Relaxed structures: P63/mmc Ti2GaN(0001) on Cmcm ZrGe2(010)

9 cells of Ti2GaN(0001) on 5 of ZrGe2(010), with [1-100] along [101]; the film is strained by +3.4% and −0.7% in the plane and −0.7% along its normal. The learned potential PET-MAD placed the film on the substrate, for up to three pairs of terminations. DFT then relaxed up to 6 Å on each side of the interface, with the rest of the substrate held and the rest of the film rigid, and the same atoms of each slab alone.

The interface (18 Ga, 40 Ge, 18 N, 36 Ti and 20 Zr atoms), relaxed in r2SCAN+rVV10:
132
Lattice="3.7623 3.81 0 -11.287 7.62 0 0 0 40.32" pbc="T T F"
Ge 0.941 1.902 7.262
Ge -6.584 5.712 7.262
Ge -2.821 5.712 7.262
Ge 0.941 5.712 7.262
Ge -6.584 9.522 7.262
Zr -4.705 3.808 7.358
Zr -0.942 3.808 7.358
Zr 2.82 3.808 7.358
Zr -8.467 7.618 7.358
Zr -4.705 7.618 7.358
Ge -0.942 1.903 9.384
Ge -4.705 5.713 9.384
Ge -0.942 5.713 9.384
Ge -8.467 9.523 9.384
Ge -4.705 9.523 9.384
Zr -2.822 3.807 10.187
Zr 0.94 3.807 10.187
Zr -10.347 7.617 10.187
Zr -6.585 7.617 10.187
Zr -2.822 7.617 10.187
Ge -2.822 1.905 12.339
Ge 0.941 1.905 12.339
Ge -4.703 3.81 12.349
Ge -0.941 3.81 12.349
Ge 2.822 3.81 12.349
Ge -6.584 5.715 12.339
Ge -2.822 5.715 12.339
Ge -8.465 7.62 12.349
Ge -4.703 7.62 12.349
Ge -6.584 9.525 12.339
Zr -0.941 1.905 14.528
Zr -8.465 5.715 14.528
Zr -4.703 5.715 14.528
Zr -0.941 5.715 14.528
Zr -8.465 9.525 14.528
Ge -2.822 3.81 15.253
Ge 0.941 3.81 15.253
Ge -10.346 7.62 15.253
Ge -6.584 7.62 15.253
Ge -2.822 7.62 15.253
Ge -4.697 3.802 17.009
Ge -0.941 3.811 17.002
Ge 2.817 3.821 17.011
Ge -8.461 7.615 16.999
Ge -4.707 7.628 17.001
Zr -2.822 1.906 17.715
Zr -6.569 5.702 17.729
Zr -6.598 9.543 17.724
Zr 0.95 1.9 17.821
Zr -2.832 5.724 17.814
Ge -0.967 1.941 19.929
Ge -2.787 3.78 19.916
Ge -4.715 5.686 19.941
Ge -10.36 7.608 19.939
Ge -6.568 7.57 19.885
Ge -4.754 9.542 19.891
Ge 0.913 3.826 19.971
Ge -0.939 5.687 19.97
Ge -2.929 7.674 19.98
Ge -8.412 9.42 19.979
Ti -0.946 3.839 22.045
Ti 1.123 1.75 22.067
Ti -3.012 5.941 22.076
Ti -8.076 7.278 22.075
Ti -5.075 8.06 22.088
Ti -3.859 3.025 22.2
Ti 2.013 4.705 22.21
Ti -5.937 5.13 22.195
Ti -7.197 10.218 22.198
N -0.51 2.179 23.31
N 2.405 3.003 23.284
N -2.593 4.285 23.306
N 0.315 5.125 23.28
N -7.631 5.561 23.268
N -4.673 6.399 23.293
N -1.778 7.242 23.288
N -9.711 7.694 23.296
N -6.78 8.507 23.262
Ti -0.092 0.478 24.435
Ti -2.179 2.602 24.426
Ti 0.728 3.431 24.414
Ti -4.276 4.715 24.431
Ti -1.361 5.545 24.413
Ti -6.374 6.832 24.401
Ti -3.453 7.668 24.414
Ti -8.464 8.931 24.41
Ti -5.526 9.785 24.404
Ga 1.138 1.737 26.557
Ga -3.878 3.007 26.557
Ga -0.952 3.853 26.557
Ga 1.974 4.7 26.557
Ga -5.969 5.123 26.557
Ga -3.042 5.97 26.557
Ga -8.059 7.24 26.557
Ga -5.133 8.087 26.557
Ga -7.223 10.203 26.557
Ti -0.107 0.473 28.683
Ti -2.197 2.589 28.683
Ti 0.729 3.436 28.683
Ti -4.287 4.706 28.683
Ti -1.361 5.553 28.683
Ti -6.377 6.823 28.683
Ti -3.451 7.669 28.683
Ti -8.468 8.939 28.683
Ti -5.541 9.786 28.683
N -0.522 2.169 29.82
N 2.404 3.016 29.82
N -2.612 4.286 29.82
N 0.314 5.132 29.82
N -7.628 5.556 29.82
N -4.702 6.402 29.82
N -1.776 7.249 29.82
N -9.719 7.672 29.82
N -6.792 8.519 29.82
Ti 1.155 1.747 30.959
Ti -3.861 3.017 30.959
Ti -0.935 3.863 30.959
Ti 1.991 4.71 30.959
Ti -5.951 5.133 30.959
Ti -3.025 5.98 30.959
Ti -8.041 7.25 30.959
Ti -5.115 8.097 30.959
Ti -7.205 10.213 30.959
Ga -0.079 0.484 33.104
Ga -2.169 2.6 33.104
Ga 0.757 3.447 33.104
Ga -4.259 4.717 33.104
Ga -1.333 5.563 33.104
Ga -6.349 6.833 33.104
Ga -3.423 7.68 33.104
Ga -8.439 8.95 33.104
Ga -5.513 9.797 33.104

The strained slab of P63/mmc Ti2GaN(0001) alone (18 Ga, 18 N and 36 Ti atoms), relaxed in r2SCAN+rVV10:
72
Lattice="3.7623 3.81 0 -11.287 7.62 0 0 0 24" pbc="T T F"
Ti 1.154 1.74 6.52
Ti -3.862 3.01 6.52
Ti -0.936 3.857 6.52
Ti 1.99 4.703 6.52
Ti -5.953 5.127 6.52
Ti -3.026 5.973 6.52
Ti -8.043 7.243 6.52
Ti -5.117 8.09 6.52
Ti -7.207 10.207 6.52
N -0.519 2.164 7.627
N 2.407 3.01 7.627
N -2.609 4.28 7.627
N 0.317 5.127 7.627
N -7.626 5.55 7.627
N -4.699 6.397 7.627
N -1.773 7.244 7.627
N -9.716 7.667 7.627
N -6.79 8.514 7.627
Ti -0.103 0.47 8.764
Ti -2.193 2.587 8.764
Ti 0.733 3.434 8.764
Ti -4.283 4.704 8.764
Ti -1.357 5.55 8.764
Ti -6.373 6.82 8.764
Ti -3.447 7.667 8.764
Ti -8.463 8.937 8.764
Ti -5.537 9.784 8.764
Ga 1.137 1.733 10.911
Ga -3.88 3.003 10.911
Ga -0.953 3.85 10.911
Ga 1.973 4.696 10.911
Ga -5.97 5.12 10.911
Ga -3.044 5.966 10.911
Ga -8.06 7.236 10.911
Ga -5.134 8.083 10.911
Ga -7.224 10.199 10.911
Ti -0.108 0.469 13.037
Ti -2.198 2.586 13.037
Ti 0.728 3.432 13.037
Ti -4.288 4.702 13.037
Ti -1.362 5.549 13.037
Ti -6.378 6.819 13.037
Ti -3.452 7.666 13.037
Ti -8.469 8.936 13.037
Ti -5.542 9.782 13.037
N -0.523 2.165 14.174
N 2.403 3.012 14.174
N -2.613 4.282 14.174
N 0.313 5.129 14.174
N -7.63 5.552 14.174
N -4.703 6.399 14.174
N -1.777 7.245 14.174
N -9.72 7.669 14.174
N -6.793 8.515 14.174
Ti 1.154 1.743 15.312
Ti -3.862 3.013 15.312
Ti -0.936 3.86 15.312
Ti 1.99 4.706 15.312
Ti -5.952 5.13 15.312
Ti -3.026 5.976 15.312
Ti -8.043 7.246 15.312
Ti -5.116 8.093 15.312
Ti -7.206 10.21 15.312
Ga -0.08 0.48 17.457
Ga -2.17 2.596 17.457
Ga 0.756 3.443 17.457
Ga -4.26 4.713 17.457
Ga -1.334 5.56 17.457
Ga -6.35 6.83 17.457
Ga -3.424 7.676 17.457
Ga -8.44 8.947 17.457
Ga -5.514 9.793 17.457

The interface (18 Ga, 40 Ge, 18 N, 36 Ti and 20 Zr atoms), relaxed in r2SCAN+rVV10:
132
Lattice="3.7623 3.81 0 -11.287 7.62 0 0 0 40.32" pbc="T T F"
Ge -0.941 1.904 6.967
Ge -4.704 5.714 6.967
Ge -0.941 5.714 6.967
Ge -8.466 9.523 6.967
Ge -4.704 9.524 6.967
Zr -2.824 3.809 7.644
Zr 0.938 3.809 7.644
Zr -10.349 7.619 7.644
Zr -6.587 7.619 7.644
Zr -2.824 7.619 7.644
Ge -2.819 1.905 9.793
Ge 0.943 1.905 9.793
Ge -4.701 3.81 9.808
Ge -0.939 3.81 9.808
Ge 2.824 3.81 9.808
Ge -6.582 5.715 9.793
Ge -2.819 5.715 9.793
Ge -8.463 7.62 9.808
Ge -4.701 7.62 9.808
Ge -6.582 9.525 9.793
Zr -0.941 1.905 12
Zr -8.465 5.715 12
Zr -4.703 5.715 12
Zr -0.941 5.715 12
Zr -8.465 9.525 12
Ge -2.822 3.81 12.726
Ge 0.941 3.81 12.726
Ge -10.346 7.62 12.726
Ge -6.584 7.62 12.726
Ge -2.822 7.62 12.726
Ge -4.703 3.81 14.473
Ge -0.941 3.81 14.473
Ge 2.822 3.81 14.473
Ge -8.465 7.62 14.473
Ge -4.703 7.62 14.473
Zr -2.822 1.905 15.199
Zr 0.941 1.905 15.199
Zr -6.584 5.715 15.199
Zr -2.822 5.715 15.199
Zr -6.584 9.525 15.199
Ge -0.937 1.91 17.39
Ge -2.823 3.81 17.384
Ge 0.942 3.813 17.398
Ge -4.71 5.714 17.391
Ge -0.944 5.708 17.397
Ge -10.342 7.624 17.384
Ge -6.592 7.616 17.391
Ge -2.823 7.615 17.385
Ge -8.464 9.527 17.406
Ge -4.704 9.524 17.392
Zr -4.686 3.796 19.561
Zr -0.963 3.799 19.574
Zr 2.845 3.842 19.561
Zr -8.474 7.592 19.575
Zr -4.722 7.638 19.568
Ge 0.886 1.843 20.442
Ge -2.766 1.97 20.41
Ge -6.574 5.63 20.43
Ge -2.907 5.721 20.44
Ge -6.533 9.586 20.422
Ti -0.984 2.036 22.407
Ti -3.061 4.08 22.413
Ti -5.106 6.241 22.422
Ti -2.288 7.198 22.417
Ti -10.204 7.566 22.404
Ti -4.424 9.269 22.416
Ti 1.946 2.896 22.454
Ti -0.234 5.004 22.452
Ti -7.266 8.315 22.456
N -2.671 2.447 23.614
N 0.267 3.328 23.563
N 3.191 4.171 23.581
N -4.739 4.583 23.564
N -1.85 5.451 23.587
N -6.832 6.683 23.587
N -3.926 7.571 23.567
N -8.927 8.827 23.564
N -6.036 9.665 23.619
Ti 0.682 1.633 24.704
Ti -1.415 3.737 24.705
Ti 1.518 4.592 24.714
Ti -6.426 5.02 24.712
Ti -3.497 5.862 24.713
Ti -0.584 6.713 24.71
Ti -8.528 7.129 24.706
Ti -5.588 7.97 24.715
Ti -7.683 10.099 24.718
Ga -1.016 2.04 26.846
Ga 1.91 2.886 26.846
Ga -3.107 4.156 26.846
Ga -0.18 5.003 26.846
Ga -5.197 6.273 26.846
Ga -2.271 7.12 26.846
Ga -10.213 7.543 26.846
Ga -7.287 8.39 26.846
Ga -4.361 9.236 26.846
Ti 0.665 1.622 28.972
Ti -1.425 3.739 28.972
Ti 1.501 4.586 28.972
Ti -6.442 5.009 28.972
Ti -3.515 5.856 28.972
Ti -0.589 6.702 28.972
Ti -8.532 7.126 28.972
Ti -5.606 7.972 28.972
Ti -7.696 10.089 28.972
N -2.676 2.472 30.109
N 0.25 3.319 30.109
N 3.176 4.166 30.109
N -4.766 4.589 30.109
N -1.84 5.436 30.109
N -6.856 6.706 30.109
N -3.93 7.552 30.109
N -8.947 8.822 30.109
N -6.02 9.669 30.109
Ti -0.999 2.05 31.248
Ti 1.927 2.897 31.248
Ti -3.089 4.167 31.248
Ti -0.163 5.013 31.248
Ti -5.179 6.283 31.248
Ti -2.253 7.13 31.248
Ti -10.196 7.553 31.248
Ti -7.27 8.4 31.248
Ti -4.343 9.246 31.248
Ga 0.693 1.633 33.393
Ga -1.397 3.75 33.393
Ga 1.529 4.597 33.393
Ga -6.413 5.02 33.393
Ga -3.487 5.867 33.393
Ga -0.561 6.713 33.393
Ga -8.504 7.137 33.393
Ga -5.577 7.983 33.393
Ga -7.667 10.1 33.393

The interface (18 Ga, 40 Ge, 18 N, 36 Ti and 20 Zr atoms), relaxed in r2SCAN+rVV10:
132
Lattice="3.7623 3.81 0 -11.287 7.62 0 0 0 40.32" pbc="T T F"
Ge 0.939 1.903 6.982
Ge -4.7 3.814 7.006
Ge -0.938 3.814 7.006
Ge 2.824 3.814 7.006
Ge -6.585 5.713 6.982
Ge -2.823 5.713 6.982
Ge 0.939 5.713 6.982
Ge -8.463 7.624 7.006
Ge -4.701 7.624 7.006
Ge -6.585 9.523 6.982
Zr -0.943 1.9 9.294
Zr -4.705 5.71 9.294
Zr -0.943 5.71 9.294
Zr -8.467 9.52 9.294
Zr -4.705 9.52 9.294
Ge -2.823 3.805 9.783
Ge 0.939 3.805 9.783
Ge -10.348 7.615 9.783
Ge -6.586 7.615 9.783
Ge -2.823 7.615 9.783
Ge -4.703 3.81 11.635
Ge -0.941 3.81 11.635
Ge 2.822 3.81 11.635
Ge -8.465 7.62 11.635
Ge -4.703 7.62 11.635
Zr -2.822 1.905 12.36
Zr 0.941 1.905 12.36
Zr -6.584 5.715 12.36
Zr -2.822 5.715 12.36
Zr -6.584 9.525 12.36
Ge -0.941 1.905 14.549
Ge -2.822 3.81 14.539
Ge 0.941 3.81 14.539
Ge -8.465 5.715 14.549
Ge -4.703 5.715 14.549
Ge -0.941 5.715 14.549
Ge -10.346 7.62 14.539
Ge -6.584 7.62 14.539
Ge -2.822 7.62 14.539
Ge -8.465 9.525 14.549
Zr 2.772 3.71 16.718
Zr -4.717 3.766 16.724
Zr -0.939 3.893 16.723
Zr -4.709 7.629 16.713
Zr -8.473 7.666 16.716
Ge -6.537 9.519 17.529
Ge -2.727 1.921 17.57
Ge 0.763 1.872 17.584
Ge -2.923 5.717 17.568
Ge -6.572 5.753 17.621
Ge -8.554 9.455 19.25
Ge -0.933 5.744 19.413
Zr 0.93 3.796 19.727
Zr -2.824 3.853 19.691
Zr -10.463 7.561 19.69
Zr -6.609 7.652 19.736
Zr -2.776 7.715 19.675
Ge -4.622 5.833 20.119
Ge -1.028 1.919 20.333
Ge -4.754 9.497 20.34
Ti -2.304 5.427 22.237
Ti -9.37 8.805 22.247
Ti -3.075 2.385 22.296
Ti -5.194 4.522 22.34
Ti -4.386 7.544 22.31
Ti -0.195 3.258 22.397
Ti 2.739 4.101 22.364
Ti -7.293 6.653 22.399
Ti -6.454 9.618 22.358
N -3.935 5.823 23.447
N -1.007 6.653 23.413
N 0.253 1.575 23.473
N -1.879 3.703 23.457
N 1.074 4.535 23.511
N -6.857 4.959 23.484
N -8.964 7.105 23.465
N -6.034 7.934 23.522
N -8.119 10.048 23.459
Ti -1.436 2.009 24.617
Ti 1.498 2.837 24.61
Ti -3.527 4.122 24.576
Ti -0.614 4.989 24.586
Ti -5.594 6.237 24.612
Ti -2.687 7.07 24.579
Ti -10.623 7.517 24.604
Ti -7.718 8.368 24.609
Ti -4.767 9.21 24.623
Ga -3.127 2.418 26.742
Ga -0.201 3.264 26.742
Ga 2.726 4.111 26.742
Ga -5.217 4.534 26.742
Ga -2.291 5.381 26.742
Ga -7.307 6.651 26.742
Ga -4.381 7.498 26.742
Ga -9.397 8.768 26.742
Ga -6.471 9.614 26.742
Ti -1.445 2 28.868
Ti 1.481 2.847 28.868
Ti -3.535 4.117 28.868
Ti -0.609 4.964 28.868
Ti -5.626 6.234 28.868
Ti -2.699 7.08 28.868
Ti -10.642 7.504 28.868
Ti -7.716 8.35 28.868
Ti -4.79 9.197 28.868
N 0.23 1.58 30.005
N -1.86 3.697 30.005
N 1.066 4.544 30.005
N -6.877 4.967 30.005
N -3.95 5.814 30.005
N -1.024 6.66 30.005
N -8.967 7.084 30.005
N -6.04 7.93 30.005
N -8.131 10.047 30.005
Ti -3.109 2.428 31.144
Ti -0.183 3.275 31.144
Ti 2.743 4.121 31.144
Ti -5.2 4.545 31.144
Ti -2.273 5.391 31.144
Ti -7.29 6.661 31.144
Ti -4.364 7.508 31.144
Ti -9.38 8.778 31.144
Ti -6.454 9.625 31.144
Ga -1.417 2.011 33.289
Ga 1.509 2.858 33.289
Ga -3.507 4.128 33.289
Ga -0.581 4.975 33.289
Ga -5.597 6.245 33.289
Ga -2.671 7.091 33.289
Ga -10.614 7.515 33.289
Ga -7.688 8.361 33.289
Ga -4.761 9.208 33.289
